Relaxed structures: Fm-3m BaF2(111) on R3m InGaZnO4(11-20)

6 cells of BaF2(111) on 2 of InGaZnO4(11-20), with [01-1] along [1-10-1]; the film is strained by +1.6% and −1.7% in the plane and +0.2% along its normal. The learned potential PET-MAD placed the film on the substrate, for up to three pairs of terminations. DFT then relaxed up to 6 Å on each side of the interface, with the rest of the substrate held and the rest of the film rigid, and the same atoms of each slab alone.

The interface (36 Ba, 72 F, 22 Ga, 22 In, 88 O and 22 Zn atoms), relaxed in r2SCAN+rVV10:
262
Lattice="1.911 8.5737 0 -11.4659 0 0 0 0 51.2" pbc="T T F"
O -7.577 4.18 6.611
O -1.844 4.18 6.611
O -7.63 7.833 6.641
O -1.897 7.833 6.641
O -5.42 2.14 6.721
O 0.313 2.14 6.721
O -9.683 5.733 6.754
O -3.95 5.733 6.754
In -9.531 3.436 6.869
In -3.798 3.436 6.869
Ga -7.837 6.018 6.882
Ga -2.104 6.018 6.882
Zn -11.1 0.28 6.98
Zn -5.367 0.28 6.98
O -4.706 8.067 8.249
O 1.027 8.067 8.249
O -8.553 2 8.281
O -2.82 2 8.281
In -6.665 3.05 8.282
In -0.932 3.05 8.282
Zn -6.638 8.566 8.263
Zn -0.905 8.566 8.263
O -6.696 6.097 8.426
Ga -4.809 6.088 8.363
O -0.963 6.097 8.426
Ga 0.924 6.088 8.363
O -4.853 4.138 8.595
O 0.88 4.138 8.595
O -5.755 1.94 10.011
O -0.022 1.94 10.011
In -9.554 2.963 10.038
In -3.821 2.963 10.038
O -7.678 4.095 10.005
O -1.945 4.095 10.005
Ga -7.65 6.053 10.043
Ga -1.917 6.053 10.043
O -9.55 6.177 10.02
O -3.817 6.177 10.02
O -7.597 8.072 9.975
O -1.864 8.072 9.975
Zn -9.534 8.552 10.032
Zn -3.801 8.552 10.032
Zn -8.599 0.006 11.668
Zn -2.867 0.006 11.668
O -8.599 1.974 11.668
O -2.867 1.974 11.668
In -6.688 3.033 11.668
In -0.956 3.033 11.668
O -10.51 4.107 11.668
O -4.777 4.107 11.668
O -6.688 6.074 11.668
Ga -4.777 6.055 11.668
O -0.956 6.074 11.668
Ga 0.956 6.055 11.668
O -4.777 8.024 11.668
O 0.956 8.024 11.668
Zn -5.733 0.006 13.323
Zn 0 0.006 13.323
O -5.733 1.974 13.323
O 0 1.974 13.323
In -9.555 3.033 13.323
In -3.822 3.033 13.323
O -7.644 4.107 13.323
O -1.911 4.107 13.323
O -9.555 6.074 13.323
Ga -7.644 6.055 13.323
O -3.822 6.074 13.323
Ga -1.911 6.055 13.323
O -7.644 8.024 13.323
O -1.911 8.024 13.323
Zn -8.599 0.006 14.978
Zn -2.867 0.006 14.978
O -8.599 1.974 14.978
O -2.867 1.974 14.978
In -6.688 3.033 14.978
In -0.956 3.033 14.978
O -10.51 4.107 14.978
O -4.777 4.107 14.978
O -6.688 6.074 14.978
Ga -4.777 6.055 14.978
O -0.956 6.074 14.978
Ga 0.956 6.055 14.978
O -4.777 8.024 14.978
O 0.956 8.024 14.978
Zn -5.733 0.006 16.633
Zn 0 0.006 16.633
O -5.733 1.974 16.633
O 0 1.974 16.633
In -9.555 3.033 16.633
In -3.822 3.033 16.633
O -7.644 4.107 16.633
O -1.911 4.107 16.633
O -9.555 6.074 16.633
Ga -7.644 6.055 16.633
O -3.822 6.074 16.633
Ga -1.911 6.055 16.633
O -7.644 8.024 16.633
O -1.911 8.024 16.633
Zn -8.599 0.006 18.288
Zn -2.867 0.006 18.288
O -8.599 1.974 18.288
O -2.867 1.974 18.288
In -6.688 3.033 18.288
In -0.956 3.033 18.288
O -10.51 4.107 18.288
O -4.777 4.107 18.288
O -6.688 6.074 18.288
Ga -4.777 6.055 18.288
O -0.956 6.074 18.288
Ga 0.956 6.055 18.288
O -4.777 8.024 18.288
O 0.956 8.024 18.288
Zn -11.453 0 19.896
O -5.753 1.945 19.932
In -9.544 2.992 19.909
In -3.83 2.979 19.916
O -1.946 4.101 19.927
Ga -7.633 6.049 19.945
O -3.825 6.147 19.938
Ga -1.923 6.056 19.925
O -9.54 6.154 19.929
Zn -3.791 8.558 19.925
O -0.011 1.96 19.952
O -7.649 4.101 19.967
O -1.866 8.039 19.98
O -7.621 8.062 19.951
O -10.535 4.134 21.408
O -4.875 4.154 21.408
O -0.937 6.017 21.538
Zn -8.554 0.001 21.616
O -8.553 1.998 21.649
O -2.866 2.007 21.622
In -0.965 3.073 21.631
Ga -4.793 6.089 21.619
Ga 0.942 6.083 21.579
O -6.713 6.163 21.599
O 0.98 8.069 21.635
Zn -2.87 0.039 21.702
In -6.653 3 21.667
O -4.738 8.046 21.651
Zn -11.186 0.356 22.831
Zn -5.48 0.078 23.068
In -9.467 3.36 23.07
In -3.871 3.397 23.102
O -5.469 2.003 23.213
O 0.245 2.182 23.219
O -3.824 5.803 23.197
O -9.713 5.851 23.237
Ga -1.925 5.966 23.15
Ga -7.859 6.126 23.182
O -1.903 4.027 23.315
O -7.556 4.233 23.308
O -1.833 7.852 23.308
O -7.659 8.021 23.263
F -0.976 5.724 24.879
F -9.114 2.457 25.027
F -4.14 8.148 25.015
F -1.746 0.884 25.15
F -4.673 3.755 25.133
F -7.885 6.347 25.175
Ba -0.283 2.891 25.778
Ba 0.965 7.095 25.825
Ba -6.541 8.549 25.847
Ba -4.159 1.233 25.919
Ba -7.225 4.042 26.012
Ba -3.356 5.796 26.065
F -10.834 0.481 26.738
F -9.873 4.668 26.727
F -2.588 3.343 26.847
F -6.641 1.689 26.862
F -5.748 6.142 26.878
F -1.547 7.524 26.907
F -0.107 2.817 28.525
F 0.915 7.088 28.515
F -6.485 8.524 28.544
F -4.207 1.363 28.568
F -7.397 4.196 28.624
F -3.283 5.689 28.657
Ba -10.828 0.429 29.444
Ba -9.874 4.685 29.434
Ba -6.674 1.804 29.509
Ba -2.542 3.267 29.489
Ba -5.75 6.139 29.52
Ba -1.549 7.554 29.514
F -1.812 0.87 30.378
F -9.137 2.299 30.378
F -4.997 3.728 30.378
F -0.856 5.157 30.378
F -8.182 6.585 30.378
F -4.041 8.014 30.378
F -10.813 0.414 32.154
F -6.672 1.843 32.154
F -2.532 3.272 32.154
F -9.857 4.701 32.154
F -5.717 6.13 32.154
F -1.576 7.559 32.154
Ba -1.8 0.88 33.046
Ba -9.126 2.308 33.046
Ba -4.985 3.737 33.046
Ba -0.845 5.166 33.046
Ba -8.17 6.595 33.046
Ba -4.03 8.024 33.046
F -4.254 1.346 33.938
F -0.113 2.775 33.938
F -7.439 4.204 33.938
F -3.298 5.633 33.938
F 0.842 7.062 33.938
F -6.483 8.491 33.938
F -1.789 0.89 35.714
F -9.114 2.319 35.714
F -4.973 3.748 35.714
F -0.833 5.177 35.714
F -8.159 6.606 35.714
F -4.018 8.035 35.714
Ba -4.242 1.356 36.606
Ba -0.102 2.785 36.606
Ba -7.427 4.214 36.606
Ba -3.287 5.643 36.606
Ba 0.854 7.072 36.606
Ba -6.472 8.501 36.606
F -10.836 0.393 37.498
F -6.695 1.822 37.498
F -2.555 3.251 37.498
F -9.88 4.68 37.498
F -5.74 6.109 37.498
F -1.6 7.538 37.498
F -4.23 1.367 39.274
F -0.09 2.796 39.274
F -7.415 4.224 39.274
F -3.275 5.653 39.274
F 0.866 7.082 39.274
F -6.46 8.511 39.274
Ba -10.824 0.401 40.177
Ba -6.684 1.83 40.177
Ba -2.543 3.259 40.177
Ba -9.868 4.688 40.177
Ba -5.728 6.117 40.177
Ba -1.587 7.545 40.177
F -1.818 0.863 41.09
F -9.144 2.292 41.09
F -5.003 3.721 41.09
F -0.863 5.149 41.09
F -8.188 6.579 41.09
F -4.048 8.007 41.09
F -10.818 0.414 42.824
F -6.678 1.843 42.824
F -2.537 3.272 42.824
F -9.863 4.701 42.824
F -5.722 6.13 42.824
F -1.582 7.559 42.824
Ba -1.803 0.881 43.734
Ba -9.129 2.31 43.734
Ba -4.988 3.739 43.734
Ba -0.848 5.168 43.734
Ba -8.173 6.597 43.734
Ba -4.033 8.026 43.734
F -4.257 1.349 44.565
F -0.116 2.778 44.565
F -7.442 4.207 44.565
F -3.301 5.636 44.565
F 0.839 7.065 44.565
F -6.486 8.493 44.565

The strained slab of Fm-3m BaF2(111) alone (36 Ba and 72 F atoms), relaxed in r2SCAN+rVV10:
108
Lattice="1.911 8.5737 0 -11.4659 0 0 0 0 33.6" pbc="T T F"
F -1.785 0.887 7.062
F -9.11 2.315 7.065
F -4.971 3.743 7.064
F -0.83 5.174 7.063
F -8.156 6.602 7.063
F -4.016 8.031 7.063
Ba -4.238 1.358 7.892
Ba -0.098 2.785 7.892
Ba -7.424 4.212 7.893
Ba -3.282 5.644 7.893
Ba 0.859 7.072 7.892
Ba -6.468 8.499 7.893
F -10.83 0.392 8.802
F -6.689 1.819 8.803
F -2.549 3.249 8.802
F -9.875 4.678 8.802
F -5.734 6.107 8.803
F -1.595 7.537 8.803
F -4.223 1.372 10.535
F -0.083 2.8 10.533
F -7.41 4.228 10.534
F -3.269 5.658 10.535
F 0.873 7.087 10.535
F -6.453 8.515 10.534
Ba -10.821 0.404 11.448
Ba -6.681 1.832 11.448
Ba -2.54 3.261 11.448
Ba -9.866 4.69 11.448
Ba -5.726 6.12 11.449
Ba -1.585 7.549 11.45
F -1.812 0.866 12.35
F -9.137 2.295 12.35
F -4.997 3.724 12.35
F -0.856 5.153 12.35
F -8.182 6.582 12.35
F -4.041 8.011 12.35
F -10.813 0.411 14.127
F -6.672 1.84 14.127
F -2.532 3.268 14.127
F -9.857 4.697 14.127
F -5.717 6.126 14.127
F -1.576 7.555 14.127
Ba -1.8 0.876 15.018
Ba -9.126 2.305 15.018
Ba -4.985 3.734 15.018
Ba -0.845 5.163 15.018
Ba -8.17 6.592 15.018
Ba -4.03 8.021 15.018
F -4.254 1.343 15.911
F -0.113 2.772 15.911
F -7.439 4.201 15.911
F -3.298 5.63 15.911
F 0.842 7.059 15.911
F -6.483 8.488 15.911
F -1.788 0.887 17.686
F -9.114 2.316 17.686
F -4.974 3.745 17.686
F -0.833 5.174 17.686
F -8.159 6.603 17.686
F -4.018 8.032 17.686
Ba -4.242 1.353 18.578
Ba -0.102 2.781 18.578
Ba -7.427 4.21 18.578
Ba -3.287 5.639 18.578
Ba 0.854 7.068 18.578
Ba -6.472 8.497 18.578
F -10.836 0.39 19.471
F -6.695 1.819 19.471
F -2.555 3.248 19.471
F -9.88 4.677 19.471
F -5.74 6.106 19.471
F -1.599 7.535 19.471
F -4.23 1.363 21.247
F -0.09 2.792 21.247
F -7.415 4.221 21.247
F -3.275 5.65 21.247
F 0.866 7.079 21.247
F -6.46 8.508 21.247
Ba -10.824 0.397 22.15
Ba -6.684 1.826 22.15
Ba -2.543 3.255 22.15
Ba -9.868 4.684 22.15
Ba -5.728 6.113 22.15
Ba -1.588 7.542 22.15
F -1.818 0.859 23.063
F -9.144 2.288 23.063
F -5.003 3.717 23.063
F -0.863 5.146 23.063
F -8.188 6.575 23.063
F -4.048 8.004 23.063
F -10.818 0.411 24.796
F -6.678 1.84 24.796
F -2.537 3.269 24.796
F -9.863 4.698 24.796
F -5.722 6.127 24.796
F -1.582 7.556 24.796
Ba -1.803 0.877 25.707
Ba -9.129 2.307 25.707
Ba -4.988 3.735 25.707
Ba -0.848 5.164 25.707
Ba -8.173 6.593 25.707
Ba -4.033 8.022 25.707
F -4.257 1.345 26.538
F -0.116 2.774 26.538
F -7.442 4.203 26.538
F -3.301 5.632 26.538
F 0.839 7.061 26.538
F -6.486 8.49 26.538
